Relaxed structures from a DFT study of interstitial C near the interface of SiO2 on 4H-SiC(11-20)

They can include metastable forms and reference structures, such as a clean host or a free molecule. Learned potentials proposed many of the starting structures, and made any amorphous part.

A periodic cell (C81H4O57Si106, charge +2), relaxed in r2SCAN:
248
Lattice="10.6618 0 0 0 10.0772 0 0.455 0.5969 26.1351" pbc="T T T"
C 2.735 2.083 0.546
Si 2.778 0.162 0.636
C 8.141 2.085 0.65
C 4.532 7.104 0.64
C 6.383 9.565 0.645
Si 6.353 2.75 0.708
C 0.869 4.54 0.743
Si 4.548 5.214 0.71
Si 9.846 5.352 0.745
C 10.026 7.218 0.722
Si 6.315 7.683 0.7
Si 8.092 0.164 0.82
Si 0.947 2.662 0.753
C 6.324 4.618 0.754
C 1.066 9.524 0.783
Si 1.163 7.669 0.874
Si 5.412 0.18 2.168
C 5.435 2.069 2.195
Si 3.654 2.686 2.168
Si 9.005 2.737 2.225
C 3.647 4.565 2.217
C 7.24 7.12 2.233
Si 3.692 7.723 2.242
Si 9.027 7.755 2.247
C 3.648 9.632 2.202
Si 0.109 0.163 2.255
C 0.092 2.054 2.251
C 8.992 4.628 2.261
Si 1.87 5.169 2.273
Si 7.214 5.233 2.286
C 9.005 9.636 2.285
C 1.955 7.036 2.36
C 2.77 2.063 3.727
C 8.094 2.085 3.747
C 6.322 9.627 3.727
Si 2.774 0.17 3.757
Si 8.095 0.19 3.794
Si 0.993 2.683 3.792
Si 6.31 2.692 3.764
C 0.984 4.561 3.803
C 6.311 4.578 3.787
Si 4.538 5.205 3.773
Si 9.879 5.217 3.805
C 4.578 7.105 3.766
C 9.89 7.11 3.788
Si 1.008 7.718 3.823
Si 6.346 7.739 3.773
C 1.005 9.609 3.78
Si 0.101 0.165 5.32
Si 5.428 0.169 5.291
C 0.095 2.057 5.314
C 5.428 2.062 5.297
Si 3.652 2.685 5.288
Si 8.981 2.693 5.309
C 3.651 4.573 5.307
C 8.981 4.579 5.324
Si 1.878 5.202 5.333
Si 7.204 5.209 5.323
C 1.889 7.096 5.344
C 7.218 7.105 5.31
Si 3.664 7.724 5.305
Si 8.99 7.73 5.322
C 3.656 9.613 5.296
C 8.982 9.62 5.318
Si 2.762 0.163 6.84
C 2.759 2.058 6.826
C 8.088 2.061 6.842
Si 6.312 2.683 6.844
Si 4.54 5.202 6.847
C 4.547 7.096 6.837
Si 6.32 7.724 6.843
C 6.314 9.613 6.839
Si 8.09 0.168 6.853
Si 0.982 2.682 6.858
C 0.984 4.57 6.863
C 6.314 4.571 6.853
Si 9.872 5.206 6.858
C 9.877 7.1 6.854
Si 0.991 7.722 6.867
C 0.985 9.611 6.856
C 5.419 2.055 8.382
C 10.749 2.058 8.4
Si 3.641 2.677 8.37
Si 8.974 2.682 8.385
C 3.648 4.565 8.384
C 8.979 4.57 8.388
Si 1.874 5.2 8.397
Si 7.205 5.202 8.384
C 1.877 7.095 8.397
C 7.208 7.096 8.377
Si 3.652 7.717 8.368
Si 8.983 7.722 8.386
C 3.645 9.605 8.383
C 8.974 9.61 8.39
Si 5.42 10.238 8.386
Si 10.751 10.241 8.394
C 2.744 2.047 9.902
C 8.078 2.054 9.923
Si 0.971 2.679 9.943
Si 6.302 2.671 9.922
C 0.985 4.566 9.939
C 6.313 4.562 9.925
Si 4.538 5.193 9.916
Si 9.873 5.2 9.915
C 4.544 7.086 9.892
C 9.875 7.093 9.92
Si 0.985 7.72 9.927
Si 6.318 7.718 9.905
C 0.971 9.611 9.938
C 6.304 9.605 9.94
Si 2.749 10.232 9.921
Si 8.082 10.236 9.924
Si 3.623 2.662 11.429
Si 7.212 5.197 11.439
C 7.223 7.095 11.437
Si 3.649 7.7 11.41
C 5.397 2.042 11.462
C 10.731 2.069 11.509
Si 8.96 2.675 11.457
C 3.648 4.545 11.459
C 8.986 4.566 11.453
Si 1.88 5.198 11.471
C 1.877 7.091 11.459
Si 8.998 7.723 11.451
C 3.634 9.588 11.471
C 8.963 9.608 11.464
Si 5.397 10.232 11.484
Si 10.742 10.247 11.477
C 2.695 2.02 12.924
C 4.59 7.023 12.884
Si 6.317 7.731 12.937
C 8.036 2.026 12.992
Si 6.279 2.648 12.996
C 6.314 4.526 13.002
Si 4.536 5.145 12.992
Si 9.911 5.215 12.957
C 9.894 7.097 12.998
Si 1.009 7.736 13.002
C 0.96 9.608 13.02
Si 2.733 10.219 13.01
Si 8.042 10.207 12.996
Si 0.971 2.707 13.057
C 1.035 4.608 13.051
C 6.259 9.617 13.067
Si 3.763 7.681 14.348
Si 3.515 2.588 14.438
Si 8.936 2.683 14.44
Si 7.307 5.227 14.367
C 7.22 7.078 14.429
C 5.317 2.071 14.539
C 9.008 4.564 14.481
C 1.996 7.213 14.526
Si 8.969 7.684 14.521
C 3.709 9.518 14.543
C 8.937 9.533 14.477
Si 10.652 10.198 14.515
C 10.681 2.014 14.58
C 3.656 4.494 14.598
Si 1.923 5.33 14.597
Si 5.423 10.261 14.685
H 8.463 9.918 15.386
H 2.876 2.086 15.675
O 4.586 7.141 15.679
O 5.616 2.829 15.769
O 0.91 5.059 15.839
O 9.629 6.901 15.837
O 3.023 9.453 15.848
O 6.312 5.225 15.872
Si 9.966 5.303 15.932
Si 6.166 6.947 15.902
O 0.512 9.472 15.88
O 8.419 2.301 15.967
O 0.306 2.427 15.98
Si 4.876 4.279 15.992
Si 1.726 8.406 15.976
O 6.139 9.835 16.127
Si 9.654 2.786 16.936
O 9.533 4.403 17.214
O 6.577 7.549 17.31
O 1.589 7.637 17.377
O 4.366 4.577 17.471
Si 6.576 9.164 17.553
O 8.096 9.597 18.009
O 9.674 2.064 18.343
O 9.026 7.578 18.502
C 8.958 8.757 18.706
O 5.638 9.457 18.812
Si 4.629 4.24 19.038
Si 1.819 7.845 18.956
O 3.433 7.975 19.117
O 4.357 2.67 19.286
O 6.174 4.526 19.404
O 0.944 9.106 19.491
O 3.417 10.391 19.741
O 1.447 6.55 19.846
Si 4.373 9.113 19.755
Si 9.346 2.24 19.911
O 3.646 5.111 19.944
Si 10.119 9.4 20.062
O 1.902 2.387 20.169
O 7.804 2.607 20.183
Si 3.403 1.808 20.256
O 9.805 0.831 20.534
O 10.228 3.39 20.615
Si 6.932 3.872 20.683
Si 2.487 5.793 20.829
Si 1.029 3.202 21.237
O 4.827 8.694 21.251
O 7.811 4.981 21.448
O 9.869 8.543 21.392
O 1.653 4.644 21.6
O 3.86 1.799 21.804
O 5.826 3.445 21.778
O 3.157 6.762 21.934
O 5.768 6.465 22.231
Si 4.543 7.506 22.327
Si 7.246 5.946 22.606
Si 5.106 2.321 22.673
O 1.019 2.408 22.677
O 8.293 7.12 22.784
Si 9.117 8.472 22.805
O 6.148 1.161 23.008
O 8.099 9.671 23.145
O 4.437 8.062 23.845
Si 7.352 0.741 23.993
O 4.543 2.939 24.043
Si 0.885 3.3 23.998
O 10.038 3.916 23.991
O 10.254 8.396 23.958
O 8.386 2.023 24.116
O 7.189 5.247 24.085
O 2.241 4.057 24.357
Si 9.325 2.895 25.09
Si 3.651 3.678 25.135
Si 3.962 8.403 25.346
Si 10.314 9.011 25.429
O 6.521 10.542 25.396
O 0.486 2.564 25.514
O 4.287 5.116 25.534
Si 7.688 5.935 25.461
O 7.499 7.567 25.524
O 3.872 10.039 25.49
H 6.13 2.918 25.621
O 0.947 10.03 25.56
O 9.136 10.118 25.607
O 9.27 5.591 25.655
O 2.47 7.788 25.671
H 1.864 5.537 26.017

A periodic cell (C81H4O57Si106, charge +2), relaxed in r2SCAN:
248
Lattice="10.6618 0 0 0 10.0772 0 0.455 0.5969 26.1351" pbc="T T T"
C 2.701 2.108 0.532
Si 2.742 0.18 0.62
C 8.105 2.093 0.639
C 4.494 7.127 0.636
C 9.974 7.234 0.633
Si 0.91 2.676 0.743
Si 6.316 2.763 0.714
C 0.83 4.554 0.733
Si 4.51 5.241 0.724
Si 9.801 5.36 0.712
Si 6.275 7.699 0.705
C 1.022 9.536 0.745
C 6.348 9.581 0.664
Si 8.062 0.172 0.809
C 6.281 4.631 0.77
Si 1.109 7.68 0.838
Si 0.081 0.17 2.236
Si 5.385 0.189 2.183
C 0.067 2.062 2.243
C 5.408 2.077 2.203
Si 3.627 2.699 2.166
Si 8.979 2.746 2.213
C 3.615 4.578 2.224
C 8.964 4.639 2.246
C 7.211 7.131 2.23
Si 3.654 7.739 2.233
Si 8.997 7.763 2.206
C 3.615 9.647 2.193
Si 1.836 5.182 2.264
Si 7.186 5.244 2.288
C 1.912 7.052 2.331
C 8.98 9.642 2.27
C 2.753 2.07 3.728
C 8.078 2.09 3.742
C 6.304 9.633 3.735
Si 2.755 0.178 3.756
Si 8.079 0.193 3.788
Si 0.976 2.688 3.786
Si 6.293 2.697 3.767
C 0.964 4.567 3.797
C 6.292 4.584 3.791
Si 4.518 5.212 3.773
Si 9.86 5.222 3.789
C 4.553 7.113 3.756
C 9.87 7.116 3.756
Si 0.987 7.724 3.808
Si 6.325 7.745 3.771
C 0.985 9.615 3.766
Si 0.094 0.165 5.316
Si 5.421 0.17 5.3
C 5.421 2.062 5.304
C 10.75 2.058 5.314
Si 3.644 2.686 5.29
Si 8.974 2.694 5.304
C 3.642 4.575 5.309
C 8.973 4.58 5.315
Si 1.868 5.203 5.326
Si 7.196 5.209 5.321
C 1.877 7.098 5.33
C 7.207 7.106 5.304
Si 3.654 7.725 5.303
Si 8.981 7.73 5.305
C 3.647 9.615 5.296
C 8.974 9.62 5.312
Si 2.765 0.159 6.847
C 2.762 2.054 6.833
C 8.092 2.057 6.843
Si 6.315 2.678 6.85
Si 4.541 5.198 6.846
Si 9.874 5.202 6.848
C 4.547 7.093 6.834
C 9.877 7.097 6.84
Si 6.322 7.72 6.843
C 6.316 9.609 6.847
Si 8.094 0.163 6.855
Si 0.985 2.678 6.858
C 0.986 4.566 6.86
C 6.316 4.567 6.854
Si 0.992 7.718 6.862
C 0.987 9.607 6.853
C 5.432 2.045 8.393
C 10.763 2.049 8.404
Si 3.654 2.667 8.377
Si 8.987 2.673 8.384
C 3.66 4.556 8.385
C 8.992 4.561 8.382
Si 1.886 5.191 8.393
Si 7.217 5.192 8.382
C 1.888 7.086 8.393
C 7.219 7.087 8.373
Si 3.664 7.708 8.374
Si 8.995 7.713 8.381
C 3.658 9.596 8.392
C 8.987 9.601 8.391
Si 5.433 10.229 8.401
Si 10.765 10.232 8.399
C 2.768 2.033 9.916
C 8.101 2.038 9.925
Si 0.995 2.665 9.947
Si 6.325 2.655 9.933
C 6.334 4.546 9.923
C 1.008 4.553 9.938
Si 4.56 5.179 9.915
Si 9.896 5.186 9.906
C 4.566 7.073 9.898
C 9.899 7.079 9.915
Si 1.009 7.706 9.932
Si 6.341 7.705 9.907
C 0.995 9.596 9.943
Si 2.774 10.217 9.939
Si 8.106 10.22 9.934
C 6.326 9.592 9.96
Si 3.657 2.642 11.442
C 9.018 4.547 11.444
Si 7.241 5.176 11.432
C 7.255 7.077 11.432
Si 3.683 7.683 11.427
C 5.428 2.021 11.483
C 10.767 2.05 11.516
Si 8.992 2.655 11.453
C 3.681 4.527 11.458
Si 1.916 5.18 11.467
C 1.913 7.072 11.466
Si 9.034 7.703 11.453
C 3.668 9.569 11.495
C 8.996 9.587 11.473
Si 5.43 10.212 11.52
Si 10.78 10.226 11.489
C 2.745 1.997 12.946
Si 9.959 5.192 12.939
C 4.628 7.005 12.907
Si 6.359 7.712 12.938
C 8.072 1.996 12.983
Si 6.315 2.613 13.022
C 6.349 4.493 12.995
C 1.081 4.585 13.048
Si 4.576 5.125 12.988
C 9.95 7.073 12.999
Si 1.065 7.712 13.021
C 1.012 9.583 13.031
Si 2.789 10.195 13.049
Si 8.079 10.178 13.01
Si 1.019 2.683 13.061
C 6.297 9.595 13.118
Si 7.362 5.196 14.337
Si 8.981 2.651 14.414
C 9.058 4.529 14.45
C 7.29 7.041 14.389
Si 3.833 7.661 14.399
Si 3.57 2.555 14.463
Si 9.024 7.654 14.518
C 8.985 9.502 14.488
Si 10.699 10.169 14.519
C 5.378 2.034 14.606
C 10.724 1.982 14.569
C 3.708 4.469 14.586
Si 1.976 5.303 14.596
C 2.057 7.188 14.568
C 3.772 9.495 14.617
Si 5.507 10.217 14.821
H 8.504 9.876 15.399
H 2.908 2.077 15.697
O 4.709 7.149 15.721
O 5.638 2.827 15.825
O 0.957 5.017 15.831
O 6.393 5.195 15.843
O 8.446 2.26 15.929
Si 10.012 5.256 15.893
Si 6.293 6.923 15.886
O 9.665 6.859 15.851
O 3.073 9.406 15.915
O 0.566 9.455 15.883
O 0.341 2.384 15.973
Si 4.929 4.299 15.975
Si 1.763 8.375 16.034
O 6.236 9.767 16.291
Si 9.676 2.737 16.903
O 9.558 4.353 17.16
O 6.915 7.456 17.244
O 4.398 4.727 17.406
O 1.57 7.661 17.468
Si 6.592 8.982 17.746
O 9.661 2.023 18.311
O 5.264 8.803 18.638
O 7.885 9.422 18.65
Si 4.485 4.683 19.017
Si 1.288 8.137 19.003
O 10.563 8.986 19.058
C 8.858 6.611 19.224
O 9.418 5.657 19.419
O 2.621 8.944 19.412
O 3.976 3.256 19.49
O 6.014 4.879 19.491
O 3.517 5.819 19.609
O 4.245 0.772 19.663
Si 4.167 9.251 19.736
Si 9.151 2.258 19.826
Si 9.139 9.379 19.753
O 7.686 2.919 19.895
O 1.2 6.888 20.042
O 1.817 2.033 20.184
Si 3.436 1.988 20.291
O 9.156 0.778 20.425
O 10.165 3.205 20.632
Si 6.819 4.053 20.633
Si 2.344 5.968 20.726
Si 1.016 3.076 21.128
O 9.076 8.518 21.136
O 1.71 4.543 21.16
O 4.538 8.664 21.199
O 7.735 5.046 21.507
O 5.779 3.475 21.714
O 3.725 1.97 21.88
O 3.049 6.647 22.022
O 5.726 6.568 22.223
Si 4.406 7.499 22.32
Si 5.036 2.432 22.682
O 1.028 2.475 22.652
Si 7.157 5.981 22.68
Si 8.874 8.511 22.739
O 6.024 1.236 23.037
O 8.286 7.055 23.009
O 7.827 9.626 23.212
O 10.172 8.627 23.743
O 4.358 8.083 23.828
Si 7.214 0.787 24.019
Si 0.84 3.326 23.984
O 9.976 3.902 23.958
O 8.307 2.025 24.102
O 4.55 3.097 24.051
O 7.033 5.237 24.13
O 2.185 4.11 24.333
Si 9.264 2.894 25.068
Si 3.592 3.75 25.136
Si 3.917 8.416 25.338
Si 10.273 9.057 25.305
O 6.437 10.604 25.445
O 0.453 2.588 25.496
Si 7.627 5.941 25.468
O 7.456 7.573 25.541
O 0.916 10.055 25.51
O 3.832 10.052 25.477
H 6.083 2.947 25.631
O 4.204 5.189 25.558
O 9.21 5.572 25.635
O 2.426 7.796 25.647
O 9.094 10.145 25.584
H 1.829 5.554 26.012

A periodic cell (C81H4O57Si106, charge +1, net moment 1 μB), relaxed in r2SCAN:
248
Lattice="10.6618 0 0 0 10.0772 0 0.455 0.5969 26.1351" pbc="T T T"
C 8.105 2.136 0.514
Si 2.805 0.167 0.636
C 2.816 2.091 0.581
Si 8.122 0.213 0.729
Si 4.559 5.208 0.733
C 4.552 7.094 0.695
C 10.034 7.231 0.724
Si 6.329 7.664 0.726
C 6.419 9.546 0.654
Si 1.013 2.647 0.76
Si 6.325 2.734 0.773
C 0.937 4.543 0.77
C 6.338 4.604 0.81
Si 9.931 5.359 0.787
C 1.085 9.53 0.773
Si 1.164 7.683 0.905
Si 0.13 0.185 2.239
Si 5.443 0.166 2.187
Si 3.688 2.681 2.19
Si 9.031 2.749 2.154
C 3.684 4.563 2.243
C 7.268 7.119 2.245
Si 9.045 7.781 2.241
C 3.674 9.631 2.206
C 9.018 9.671 2.231
C 0.119 2.069 2.255
C 5.458 2.053 2.25
C 9.028 4.637 2.265
Si 1.91 5.175 2.294
Si 7.251 5.237 2.329
Si 3.712 7.727 2.278
C 1.976 7.044 2.38
C 2.792 2.069 3.738
C 8.131 2.098 3.712
C 6.356 9.627 3.732
Si 2.798 0.178 3.761
Si 8.127 0.203 3.768
Si 1.012 2.691 3.799
Si 6.348 2.692 3.788
C 1.016 4.571 3.816
C 6.345 4.58 3.812
Si 4.574 5.21 3.794
Si 9.913 5.225 3.814
C 4.609 7.109 3.788
C 9.915 7.126 3.782
Si 1.034 7.73 3.837
Si 6.375 7.743 3.788
C 1.027 9.62 3.77
Si 0.132 0.175 5.318
Si 5.462 0.174 5.296
C 0.127 2.065 5.322
C 5.461 2.066 5.31
Si 3.683 2.69 5.298
Si 9.017 2.701 5.296
C 3.686 4.579 5.319
C 9.018 4.587 5.327
Si 1.912 5.21 5.346
Si 7.242 5.215 5.343
C 7.254 7.11 5.314
Si 3.696 7.731 5.323
Si 9.023 7.741 5.323
C 3.687 9.62 5.295
C 9.013 9.632 5.299
C 1.921 7.105 5.352
Si 2.796 0.171 6.844
Si 8.126 0.176 6.845
C 2.794 2.065 6.831
C 8.125 2.07 6.831
C 4.585 7.103 6.844
Si 6.358 7.731 6.849
C 6.351 9.619 6.83
Si 1.017 2.689 6.867
Si 6.348 2.69 6.856
C 1.022 4.577 6.871
C 6.352 4.578 6.862
Si 4.578 5.209 6.861
Si 9.911 5.213 6.866
C 9.914 7.109 6.85
Si 1.028 7.731 6.877
C 1.019 9.619 6.852
C 5.458 2.062 8.386
C 10.788 2.065 8.403
Si 3.68 2.685 8.378
Si 9.013 2.69 8.386
C 3.689 4.573 8.391
C 9.021 4.577 8.389
Si 1.916 5.207 8.41
Si 7.247 5.208 8.396
C 1.919 7.102 8.401
C 7.251 7.102 8.372
Si 3.693 7.724 8.381
Si 9.025 7.729 8.389
C 3.683 9.613 8.375
C 9.014 9.617 8.377
Si 5.459 10.246 8.377
Si 10.79 10.248 8.396
C 2.787 2.054 9.902
C 8.12 2.061 9.918
Si 6.344 2.683 9.934
C 1.03 4.573 9.945
C 6.359 4.57 9.927
Si 4.585 5.2 9.931
Si 9.918 5.205 9.924
C 4.591 7.093 9.896
C 9.924 7.099 9.916
Si 1.031 7.726 9.938
Si 6.365 7.724 9.903
C 1.012 9.617 9.933
C 6.345 9.613 9.908
Si 2.789 10.24 9.919
Si 8.122 10.243 9.918
Si 1.014 2.686 9.954
Si 3.669 2.674 11.436
C 7.281 7.095 11.415
Si 3.701 7.707 11.425
Si 5.441 10.246 11.444
C 5.444 2.059 11.47
C 10.774 2.072 11.511
Si 9.005 2.683 11.46
C 3.697 4.554 11.465
C 9.036 4.571 11.453
Si 1.931 5.202 11.485
Si 7.259 5.2 11.456
C 1.929 7.096 11.464
Si 9.052 7.726 11.455
C 3.676 9.597 11.451
C 9.007 9.613 11.451
Si 10.781 10.25 11.479
C 2.737 2.028 12.915
C 4.645 7.027 12.889
Si 6.381 7.729 12.914
C 8.084 2.033 12.986
Si 6.333 2.679 13.025
C 6.378 4.559 13.007
Si 4.599 5.15 13.011
Si 9.955 5.218 12.971
C 9.957 7.1 12.997
Si 1.073 7.731 13.021
C 0.997 9.606 13.013
C 6.306 9.619 12.966
Si 2.759 10.226 12.987
Si 8.086 10.213 12.986
Si 1.02 2.713 13.066
C 1.087 4.611 13.058
Si 3.569 2.586 14.441
Si 8.976 2.709 14.434
C 7.266 7.144 14.434
Si 3.848 7.673 14.384
C 5.356 2.031 14.545
C 9.039 4.589 14.472
Si 7.293 5.287 14.475
Si 9.023 7.682 14.519
C 3.714 9.515 14.47
C 8.989 9.538 14.471
Si 5.439 10.221 14.543
Si 10.701 10.191 14.524
C 10.723 2.01 14.584
C 3.733 4.488 14.616
Si 1.994 5.313 14.618
C 2.072 7.194 14.553
H 8.495 9.913 15.374
H 2.881 2.062 15.637
O 4.763 7.255 15.709
O 0.959 5.035 15.843
O 6.457 4.993 15.847
O 9.695 6.892 15.846
O 3.071 9.479 15.806
O 6.196 9.473 15.793
O 8.446 2.297 15.949
O 5.499 2.663 15.865
Si 10.009 5.279 15.918
Si 6.298 7.829 15.862
O 0.564 9.435 15.882
O 0.343 2.39 15.995
Si 5.024 4.252 15.998
Si 1.807 8.398 15.993
Si 9.679 2.744 16.933
O 9.599 4.36 17.208
O 7.045 7.482 17.23
O 1.754 7.631 17.415
O 4.487 4.53 17.49
O 9.655 1.966 18.32
Si 7.466 7.83 18.739
O 8.718 8.87 18.931
Si 4.727 4.2 19.039
C 8.611 6.342 19.033
Si 1.851 7.74 19.023
O 3.389 8.12 19.324
O 6.106 8.499 19.33
O 4.145 2.745 19.38
O 6.305 4.267 19.434
O 0.706 8.783 19.507
O 9.262 5.722 19.767
Si 9.428 2.021 19.909
O 3.991 5.3 19.949
O 1.612 6.376 19.881
O 4.337 10.359 19.902
Si 4.679 8.795 20.004
Si 9.886 9.129 20.039
O 1.91 1.699 20.248
Si 3.532 1.594 20.315
O 7.904 2.381 20.28
O 9.801 0.582 20.505
O 10.391 3.088 20.629
Si 6.982 3.599 20.741
Si 2.655 5.56 20.816
Si 1.186 2.781 21.237
O 1.989 4.18 21.291
O 9.565 8.286 21.382
O 4.854 8.273 21.52
O 7.819 4.68 21.618
O 5.845 3.16 21.782
O 3.718 1.771 21.916
O 3.164 6.362 22.144
Si 4.533 7.113 22.576
Si 5.021 2.17 22.739
O 5.762 6.032 22.696
O 1.052 2.234 22.776
Si 7.305 5.609 22.793
Si 8.985 8.3 22.871
O 5.897 0.867 23.038
O 8.238 6.873 23.03
O 7.963 9.506 23.191
O 8.028 2.049 23.933
O 10.201 8.351 23.945
Si 7.191 0.62 23.963
O 10.035 3.746 23.984
O 4.433 7.845 23.999
O 4.607 2.933 24.086
Si 0.886 3.111 24.117
O 2.245 4.005 24.306
O 7.57 4.762 24.287
Si 8.719 3.234 24.775
Si 3.643 3.678 25.133
Si 3.959 8.359 25.43
Si 10.319 9.015 25.404
O 6.475 10.491 25.425
O 4.312 5.115 25.541
O 7.479 7.478 25.533
O 0.97 9.994 25.546
O 3.875 9.998 25.496
O 9.143 10.141 25.519
O 0.736 2.49 25.614
Si 7.787 5.879 25.595
H 6.054 2.93 25.705
O 9.373 5.589 25.68
O 2.465 7.757 25.725
H 1.918 5.542 26.036

A periodic cell (C81H4O57Si106, charge -1, net moment 1 μB), relaxed in r2SCAN:
248
Lattice="10.6618 0 0 0 10.0772 0 0.455 0.5969 26.1351" pbc="T T T"
Si 2.819 0.202 0.602
C 2.84 2.134 0.585
C 8.115 2.118 0.567
Si 6.349 2.819 0.723
C 6.375 4.698 0.727
Si 4.618 5.257 0.696
C 4.592 7.148 0.658
Si 8.115 0.251 0.802
Si 1.038 2.683 0.782
C 0.946 4.575 0.792
Si 9.917 5.377 0.759
C 10.076 7.248 0.782
Si 6.39 7.715 0.783
C 1.099 9.55 0.754
C 6.407 9.601 0.752
Si 1.202 7.702 0.875
Si 9.025 2.771 2.138
Si 0.14 0.212 2.228
Si 5.455 0.233 2.223
Si 3.723 2.732 2.176
C 3.709 4.614 2.225
Si 3.743 7.77 2.241
C 3.684 9.677 2.196
C 0.13 2.098 2.269
C 5.483 2.119 2.258
C 9.031 4.663 2.261
Si 1.933 5.214 2.28
Si 7.256 5.287 2.258
C 7.29 7.17 2.325
Si 9.066 7.805 2.267
C 9.038 9.69 2.283
C 2.009 7.084 2.372
Si 2.809 0.221 3.741
C 2.807 2.114 3.735
C 8.144 2.135 3.733
Si 8.139 0.243 3.785
Si 1.025 2.729 3.789
Si 6.363 2.744 3.775
C 1.031 4.609 3.813
C 6.365 4.629 3.792
Si 4.595 5.253 3.765
Si 9.92 5.256 3.792
C 4.625 7.155 3.781
C 9.94 7.154 3.807
Si 1.055 7.765 3.818
Si 6.392 7.789 3.811
C 1.042 9.655 3.771
C 6.365 9.676 3.771
Si 0.143 0.214 5.306
Si 5.472 0.224 5.299
C 0.138 2.106 5.325
C 5.471 2.115 5.316
Si 3.695 2.735 5.282
Si 9.025 2.741 5.288
C 3.699 4.624 5.308
C 9.03 4.627 5.326
Si 1.925 5.251 5.327
Si 7.254 5.258 5.317
C 1.937 7.146 5.348
C 7.269 7.153 5.341
Si 3.71 7.775 5.301
Si 9.039 7.778 5.324
C 3.697 9.665 5.292
C 9.027 9.669 5.32
Si 2.805 0.216 6.826
Si 8.135 0.219 6.844
C 2.802 2.11 6.827
C 8.133 2.113 6.839
Si 6.356 2.736 6.846
Si 4.589 5.253 6.838
C 4.596 7.148 6.837
Si 6.37 7.775 6.847
C 6.359 9.664 6.842
Si 1.025 2.732 6.854
C 1.032 4.62 6.865
C 6.363 4.623 6.854
Si 9.92 5.255 6.851
C 9.928 7.15 6.86
Si 1.039 7.773 6.86
C 1.029 9.661 6.85
Si 5.465 0.215 8.369
Si 10.796 0.216 8.383
C 5.463 2.109 8.386
C 10.793 2.109 8.401
Si 3.686 2.731 8.362
Si 9.018 2.734 8.379
C 3.697 4.618 8.378
C 9.028 4.622 8.385
Si 1.923 5.251 8.391
Si 7.254 5.253 8.378
C 1.928 7.147 8.392
C 7.261 7.147 8.375
Si 3.701 7.77 8.359
Si 9.033 7.773 8.381
C 3.689 9.659 8.368
C 9.021 9.662 8.383
C 2.789 2.101 9.893
C 8.123 2.107 9.922
Si 1.016 2.731 9.942
Si 6.347 2.73 9.924
C 1.034 4.617 9.933
C 6.365 4.617 9.916
Si 4.59 5.246 9.908
Si 9.923 5.25 9.911
C 4.597 7.14 9.879
C 9.93 7.145 9.913
Si 1.037 7.771 9.916
Si 6.371 7.771 9.89
C 1.016 9.664 9.926
C 6.349 9.66 9.905
Si 2.792 10.286 9.9
Si 8.126 10.289 9.912
Si 3.669 2.721 11.421
C 3.699 4.602 11.445
C 9.039 4.618 11.446
Si 7.262 5.247 11.437
C 1.932 7.142 11.441
C 7.287 7.142 11.404
Si 3.704 7.754 11.397
Si 9.055 7.773 11.444
C 3.677 9.645 11.436
C 9.008 9.66 11.449
Si 5.443 10.295 11.43
C 5.445 2.108 11.467
C 10.774 2.119 11.509
Si 9.005 2.73 11.459
Si 1.933 5.248 11.463
Si 10.781 10.298 11.466
C 2.734 2.076 12.902
C 4.653 7.075 12.855
Si 6.385 7.779 12.893
C 8.088 2.084 12.997
Si 6.334 2.729 13.018
C 6.382 4.608 12.987
C 1.085 4.655 13.037
Si 4.602 5.199 12.982
Si 9.956 5.263 12.96
C 9.957 7.146 12.988
Si 1.07 7.779 12.987
C 0.993 9.656 13.001
C 6.306 9.67 12.953
Si 2.755 10.275 12.964
Si 8.086 10.263 12.98
Si 1.017 2.759 13.062
Si 3.842 7.721 14.334
Si 3.566 2.641 14.424
C 7.266 7.192 14.412
C 3.708 9.562 14.438
C 5.35 2.087 14.538
Si 8.976 2.757 14.456
C 9.041 4.636 14.467
Si 7.297 5.336 14.451
C 2.072 7.235 14.491
Si 9.022 7.73 14.51
C 8.987 9.587 14.465
Si 10.701 10.238 14.518
Si 5.43 10.274 14.524
C 10.724 2.06 14.603
C 3.731 4.542 14.575
Si 1.993 5.36 14.583
H 8.495 9.957 15.372
H 2.871 2.128 15.62
O 4.744 7.295 15.655
O 6.458 5.036 15.811
O 0.958 5.079 15.807
O 9.687 6.939 15.838
Si 6.274 7.869 15.824
O 3.057 9.51 15.768
O 6.181 9.516 15.766
O 5.471 2.728 15.859
Si 10.011 5.328 15.912
Si 1.803 8.413 15.932
O 0.562 9.458 15.862
O 0.338 2.434 16.02
O 8.454 2.364 15.98
Si 5.011 4.329 15.967
Si 9.684 2.805 16.981
O 9.614 4.433 17.222
O 6.963 7.512 17.205
O 1.748 7.542 17.28
O 4.445 4.699 17.415
O 9.669 2.053 18.381
Si 7.182 8.048 18.701
O 8.615 8.82 18.744
Si 1.841 7.771 18.88
Si 4.603 4.252 18.953
O 3.757 2.912 19.136
O 3.396 8.124 19.107
O 5.957 9.013 19.133
O 0.701 8.89 19.186
O 6.141 3.998 19.33
O 3.932 0.451 19.509
O 7.106 6.73 19.593
O 1.583 6.474 19.818
Si 9.861 9.043 19.774
Si 4.493 9.07 19.806
O 3.948 5.356 19.91
Si 9.363 1.956 19.976
Si 3.348 1.762 20.167
O 1.744 1.816 20.3
O 7.833 2.315 20.3
O 9.685 10.515 20.416
Si 6.962 3.62 20.679
O 10.242 3.029 20.801
Si 2.626 5.671 20.785
O 9.776 7.866 20.879
O 7.833 4.874 21.168
Si 7.35 6.424 21.18
Si 1.097 2.896 21.323
O 1.864 4.331 21.277
O 4.528 8.754 21.387
O 3.846 1.904 21.687
C 8.69 7.586 21.661
O 5.958 3.312 21.884
O 5.899 6.621 21.934
O 3.207 6.545 22.027
Si 4.555 7.431 22.332
Si 5.037 2.284 22.693
O 1.169 2.3 22.829
O 5.835 0.963 23.103
Si 8.55 7.996 23.405
O 7.607 9.302 23.541
O 7.856 6.561 23.738
O 4.507 7.905 23.887
O 8.128 1.854 23.984
O 4.467 2.985 24.011
O 10.031 3.649 24.015
Si 7.071 0.627 24.089
O 10.022 8.293 24.062
Si 0.883 3.136 24.184
O 2.19 4.107 24.374
O 7.577 4.328 24.581
Si 8.668 3.168 24.789
Si 3.623 3.751 25.132
Si 7.844 5.881 25.266
Si 4.011 8.383 25.356
O 4.307 5.175 25.529
Si 10.278 9.006 25.477
O 0.97 9.962 25.531
O 3.859 10.022 25.452
O 9.445 5.615 25.636
O 9.156 10.157 25.633
O 6.388 10.618 25.575
O 0.795 2.469 25.661
O 2.521 7.771 25.698
H 5.949 2.919 25.787
O 7.728 7.595 25.778
H 1.921 5.567 26.052
